Relaxed structures: P6/mmm NbB2(0001) on Fm-3m TaN(100)

6 cells of NbB2(0001) on 5 of TaN(100), with [11-20] along [011]; the film is strained by +0.2% and −3.6% in the plane and +1.9% along its normal. The learned potential PET-MAD placed the film on the substrate, for up to three pairs of terminations. DFT then relaxed up to 6 Å on each side of the interface, with the rest of the substrate held and the rest of the film rigid, and the same atoms of each slab alone.

The interface (48 B, 30 N, 24 Nb and 30 Ta atoms), relaxed in r2SCAN+rVV10:
132
Lattice="3.1032 0 0 0 15.5158 0 0 0 40.32" pbc="T T F"
N 2.826 3.003 7.379
N 2.826 6.106 7.379
N 2.826 9.209 7.379
N 2.826 12.312 7.379
N 2.826 15.415 7.379
Ta 1.272 1.448 7.741
Ta 1.272 4.551 7.741
Ta 1.272 7.654 7.741
Ta 1.272 10.757 7.741
Ta 1.272 13.86 7.741
Ta 2.865 3.025 9.666
Ta 2.865 6.128 9.666
Ta 2.865 9.231 9.666
Ta 2.865 12.334 9.666
Ta 2.865 15.437 9.666
N 1.314 1.476 9.917
N 1.314 4.58 9.917
N 1.314 7.683 9.917
N 1.314 10.786 9.917
N 1.314 13.889 9.917
N 2.802 3.011 11.921
N 2.802 6.114 11.921
N 2.802 9.217 11.921
N 2.802 12.32 11.921
N 2.802 15.423 11.921
Ta 1.259 1.462 12.132
Ta 1.259 4.565 12.132
Ta 1.259 7.668 12.132
Ta 1.259 10.771 12.132
Ta 1.259 13.874 12.132
Ta 2.999 0.067 14.102
Ta 3.044 3.185 14.139
Ta 3.069 9.316 14.14
Ta 3.042 12.438 14.097
Ta 3.067 6.244 14.168
N 1.47 1.645 14.399
N 1.499 10.857 14.394
N 1.474 14.01 14.373
N 1.496 4.697 14.517
N 1.502 7.798 14.513
N 3.01 0.001 16.17
N 3.011 12.464 16.168
N 3.017 6.238 16.355
Ta 1.447 1.403 16.641
N 3.017 3.135 16.579
N 3.019 9.336 16.566
Ta 1.454 11.043 16.642
Ta 1.451 13.977 16.692
Ta 1.454 4.763 16.832
Ta 1.454 7.683 16.82
N 2.996 13.982 18.383
Ta 3.005 2.692 18.778
Ta 3.007 9.754 18.77
N 1.455 4.225 18.893
N 1.459 8.216 18.879
Ta 1.446 12.488 19.185
Ta 1.446 15.469 19.187
Ta 1.442 6.221 19.416
N 1.446 1.833 20.106
N 1.448 10.607 20.102
Nb 1.446 3.682 21.259
Nb 1.448 8.757 21.256
Nb 2.995 1.051 21.526
Nb 2.994 11.386 21.525
Nb 1.442 13.976 21.625
Nb 2.993 6.219 21.661
B 1.441 1.932 23.127
B 2.992 2.789 23.078
B 2.992 4.474 23.106
B 2.992 7.962 23.106
B 2.993 9.646 23.077
B 1.441 10.503 23.125
B 2.993 13.102 23.142
B 2.992 14.848 23.143
B 1.441 0.194 23.173
B 1.44 5.341 23.157
B 1.441 7.095 23.157
B 1.441 12.241 23.172
Nb 2.991 1.063 24.822
Nb 1.438 3.633 24.839
Nb 2.99 6.218 24.833
Nb 1.439 8.802 24.838
Nb 2.992 11.372 24.821
Nb 1.439 13.975 24.861
B 1.44 0.181 26.512
B 1.439 1.91 26.512
B 2.991 2.767 26.512
B 2.991 4.496 26.512
B 1.44 5.353 26.512
B 1.439 7.082 26.512
B 2.991 7.939 26.512
B 2.991 9.668 26.512
B 1.44 10.525 26.512
B 1.439 12.254 26.512
B 2.991 13.111 26.512
B 2.991 14.84 26.512
Nb 2.991 1.046 28.203
Nb 1.439 3.632 28.203
Nb 2.991 6.218 28.203
Nb 1.439 8.804 28.203
Nb 2.991 11.389 28.203
Nb 1.439 13.976 28.203
B 1.439 0.18 29.883
B 1.439 1.907 29.883
B 2.99 2.766 29.883
B 2.991 4.493 29.883
B 1.439 5.352 29.883
B 1.439 7.079 29.883
B 2.99 7.938 29.883
B 2.991 9.665 29.883
B 1.439 10.524 29.883
B 1.439 12.251 29.883
B 2.99 13.11 29.883
B 2.991 14.837 29.883
Nb 2.99 1.043 31.577
Nb 1.438 3.629 31.577
Nb 2.99 6.215 31.577
Nb 1.438 8.801 31.577
Nb 2.99 11.387 31.577
Nb 1.438 13.973 31.577
B 1.439 0.18 33.236
B 1.438 1.903 33.238
B 2.99 2.766 33.236
B 2.99 4.489 33.238
B 1.439 5.352 33.236
B 1.438 7.075 33.238
B 2.99 7.938 33.236
B 2.99 9.661 33.238
B 1.439 10.524 33.236
B 1.438 12.247 33.238
B 2.99 13.11 33.236
B 2.99 14.833 33.238

The strained slab of P6/mmm NbB2(0001) alone (48 B and 24 Nb atoms), relaxed in r2SCAN+rVV10:
72
Lattice="3.1032 0 0 0 15.5158 0 0 0 25.6" pbc="T T F"
Nb 2.9 0.962 7.008
Nb 1.348 3.548 7.008
Nb 2.9 6.134 7.008
Nb 1.348 8.72 7.008
Nb 2.9 11.306 7.008
Nb 1.348 13.892 7.008
B 1.348 0.1 8.528
B 1.348 1.825 8.529
B 2.9 2.686 8.529
B 2.9 4.41 8.528
B 1.348 5.272 8.528
B 1.348 6.996 8.529
B 2.9 7.858 8.529
B 2.9 9.582 8.528
B 1.348 10.444 8.528
B 1.348 12.168 8.529
B 2.9 13.03 8.529
B 2.9 14.754 8.528
Nb 2.9 0.962 10.217
Nb 1.348 3.548 10.217
Nb 2.9 6.134 10.217
Nb 1.348 8.72 10.217
Nb 2.9 11.306 10.217
Nb 1.348 13.892 10.217
B 1.348 0.098 11.902
B 1.348 1.827 11.902
B 2.9 2.684 11.902
B 2.9 4.413 11.902
B 1.348 5.27 11.902
B 1.348 6.998 11.902
B 2.9 7.856 11.902
B 2.9 9.585 11.902
B 1.348 10.442 11.902
B 1.348 12.171 11.902
B 2.9 13.028 11.902
B 2.9 14.756 11.902
Nb 2.899 0.962 13.592
Nb 1.348 3.548 13.592
Nb 2.899 6.134 13.592
Nb 1.348 8.72 13.592
Nb 2.899 11.306 13.592
Nb 1.348 13.892 13.592
B 1.347 0.097 15.272
B 1.347 1.824 15.272
B 2.899 2.683 15.272
B 2.899 4.41 15.272
B 1.347 5.269 15.272
B 1.347 6.996 15.272
B 2.899 7.855 15.272
B 2.899 9.582 15.272
B 1.347 10.441 15.272
B 1.347 12.168 15.272
B 2.899 13.027 15.272
B 2.899 14.754 15.272
Nb 2.898 0.96 16.966
Nb 1.347 3.546 16.966
Nb 2.898 6.132 16.966
Nb 1.347 8.718 16.966
Nb 2.898 11.304 16.966
Nb 1.347 13.89 16.966
B 1.347 0.097 18.626
B 1.347 1.82 18.628
B 2.899 2.683 18.626
B 2.898 4.406 18.628
B 1.347 5.269 18.626
B 1.347 6.992 18.628
B 2.899 7.855 18.626
B 2.898 9.578 18.628
B 1.347 10.441 18.626
B 1.347 12.164 18.628
B 2.899 13.027 18.626
B 2.898 14.75 18.628

The interface (48 B, 30 N, 24 Nb and 30 Ta atoms), relaxed in r2SCAN+rVV10:
132
Lattice="3.1032 0 0 0 15.5158 0 0 0 40.32" pbc="T T F"
N 2.826 3.003 7.328
N 2.826 6.106 7.328
N 2.826 9.209 7.328
N 2.826 12.312 7.328
N 2.826 15.415 7.328
Ta 1.272 1.448 7.689
Ta 1.272 4.551 7.689
Ta 1.272 7.654 7.689
Ta 1.272 10.757 7.689
Ta 1.272 13.86 7.689
Ta 2.865 3.025 9.615
Ta 2.865 6.128 9.615
Ta 2.865 9.231 9.615
Ta 2.865 12.334 9.615
Ta 2.865 15.437 9.615
N 1.314 1.476 9.866
N 1.314 4.58 9.866
N 1.314 7.683 9.866
N 1.314 10.786 9.866
N 1.314 13.889 9.866
N 2.802 3.011 11.869
N 2.802 6.114 11.869
N 2.802 9.217 11.869
N 2.802 12.32 11.869
N 2.802 15.423 11.869
Ta 1.259 1.462 12.081
Ta 1.259 4.565 12.081
Ta 1.259 7.668 12.081
Ta 1.259 10.771 12.081
Ta 1.259 13.874 12.081
Ta 3.057 0.182 14.075
Ta 3.073 3.226 14.082
Ta 3.052 6.39 14.057
Ta 3.052 9.447 14.082
Ta 3.062 12.567 14.063
N 1.511 1.7 14.343
N 1.505 4.803 14.257
N 1.499 7.908 14.332
N 1.507 10.991 14.314
N 1.502 14.139 14.307
N 3.018 3.212 16.281
N 3.028 6.336 16.273
N 2.978 12.505 16.29
N 3.028 0.146 16.362
Ta 1.418 4.747 16.406
N 3.01 9.413 16.371
Ta 1.464 14.042 16.539
Ta 1.381 10.963 16.55
Ta 1.464 1.643 16.671
Ta 1.473 7.867 16.665
N 1.499 4.782 18.431
N 1.489 2.026 18.526
N 1.484 7.529 18.52
Ta 3.055 12.598 18.498
N 1.508 10.959 18.603
N 1.488 14.194 18.614
Ta 3.041 3.341 19.231
Ta 3.041 6.225 19.231
Ta 3.054 10.036 19.914
Ta 3.058 15.14 19.916
B 1.496 3.934 21.221
B 1.494 5.702 21.221
B 3.049 1.42 21.305
B 3.051 8.227 21.294
B 1.501 9.057 21.349
B 3.053 11.737 21.282
B 3.054 13.433 21.285
B 1.498 0.586 21.361
B 3.047 3.104 21.432
B 3.047 6.54 21.422
B 1.501 10.863 21.426
B 1.502 14.305 21.428
Nb 3.049 4.822 23.048
Nb 1.497 2.244 23.086
Nb 1.497 7.403 23.074
Nb 3.05 9.984 23.085
Nb 1.498 12.581 23.079
Nb 3.049 15.177 23.09
B 1.497 3.962 24.735
B 1.497 5.684 24.732
B 3.049 6.54 24.748
B 3.049 8.268 24.747
B 1.498 10.855 24.749
B 3.049 11.715 24.736
B 3.049 13.444 24.736
B 1.497 0.516 24.754
B 3.049 1.377 24.751
B 3.048 3.106 24.752
B 1.498 9.128 24.751
B 1.498 14.305 24.751
Nb 1.497 2.237 26.442
Nb 3.049 4.823 26.442
Nb 1.497 7.409 26.442
Nb 3.049 9.995 26.442
Nb 1.497 12.58 26.442
Nb 3.049 15.166 26.442
B 1.497 0.515 28.133
B 3.049 1.372 28.133
B 3.049 3.101 28.133
B 1.497 3.958 28.133
B 1.497 5.687 28.133
B 3.049 6.544 28.133
B 3.049 8.273 28.133
B 1.497 9.13 28.133
B 1.497 10.859 28.133
B 3.049 11.716 28.133
B 3.049 13.445 28.133
B 1.497 14.302 28.133
Nb 1.498 2.237 29.806
Nb 3.05 4.823 29.806
Nb 1.498 7.409 29.806
Nb 3.05 9.995 29.806
Nb 1.498 12.581 29.806
Nb 3.05 15.167 29.806
B 1.498 0.514 31.547
B 3.05 1.373 31.545
B 3.05 3.099 31.547
B 1.498 3.959 31.545
B 1.498 5.685 31.547
B 3.05 6.545 31.545
B 3.05 8.271 31.547
B 1.498 9.131 31.545
B 1.498 10.857 31.547
B 3.05 11.717 31.545
B 3.05 13.443 31.547
B 1.498 14.303 31.545
Nb 1.5 2.237 33.063
Nb 3.052 4.823 33.063
Nb 1.5 7.409 33.063
Nb 3.052 9.995 33.063
Nb 1.5 12.581 33.063
Nb 3.052 15.167 33.063

The strained slab of P6/mmm NbB2(0001) alone (48 B and 24 Nb atoms), relaxed in r2SCAN+rVV10:
72
Lattice="3.1032 0 0 0 15.5158 0 0 0 25.6" pbc="T T F"
B 1.317 0.645 7.001
B 2.869 1.501 7.001
B 2.869 3.231 7.001
B 1.317 4.087 7.001
B 1.317 5.817 7.001
B 2.869 6.673 7.001
B 2.869 8.403 7.002
B 1.317 9.259 7.001
B 1.317 10.989 7.002
B 2.869 11.844 7.001
B 2.869 13.575 7.001
B 1.317 14.431 7.002
Nb 1.317 2.366 8.678
Nb 2.869 4.952 8.678
Nb 1.317 7.538 8.678
Nb 2.869 10.124 8.678
Nb 1.317 12.71 8.678
Nb 2.869 15.296 8.678
B 1.317 0.644 10.321
B 2.869 1.502 10.321
B 2.869 3.23 10.321
B 1.317 4.088 10.321
B 1.317 5.816 10.321
B 2.869 6.674 10.321
B 2.869 8.402 10.321
B 1.317 9.26 10.321
B 1.317 10.988 10.321
B 2.869 11.846 10.321
B 2.869 13.574 10.321
B 1.317 14.432 10.321
Nb 1.317 2.366 12.007
Nb 2.869 4.952 12.007
Nb 1.317 7.538 12.007
Nb 2.869 10.124 12.007
Nb 1.317 12.71 12.007
Nb 2.869 15.296 12.007
B 1.317 0.644 13.698
B 2.869 1.502 13.698
B 2.869 3.23 13.698
B 1.317 4.087 13.698
B 1.317 5.816 13.698
B 2.869 6.673 13.698
B 2.869 8.402 13.698
B 1.317 9.259 13.698
B 1.317 10.988 13.698
B 2.869 11.845 13.698
B 2.869 13.574 13.698
B 1.317 14.431 13.698
Nb 1.319 2.366 15.371
Nb 2.87 4.952 15.371
Nb 1.319 7.538 15.371
Nb 2.87 10.124 15.371
Nb 1.319 12.71 15.371
Nb 2.87 15.296 15.371
B 1.318 0.643 17.112
B 2.87 1.503 17.11
B 2.87 3.229 17.112
B 1.319 4.089 17.11
B 1.318 5.815 17.112
B 2.87 6.675 17.11
B 2.87 8.401 17.112
B 1.319 9.261 17.11
B 1.318 10.987 17.112
B 2.87 11.847 17.11
B 2.87 13.573 17.112
B 1.319 14.432 17.11
Nb 1.321 2.367 18.628
Nb 2.872 4.953 18.628
Nb 1.321 7.539 18.628
Nb 2.872 10.125 18.628
Nb 1.321 12.711 18.628
Nb 2.872 15.297 18.628
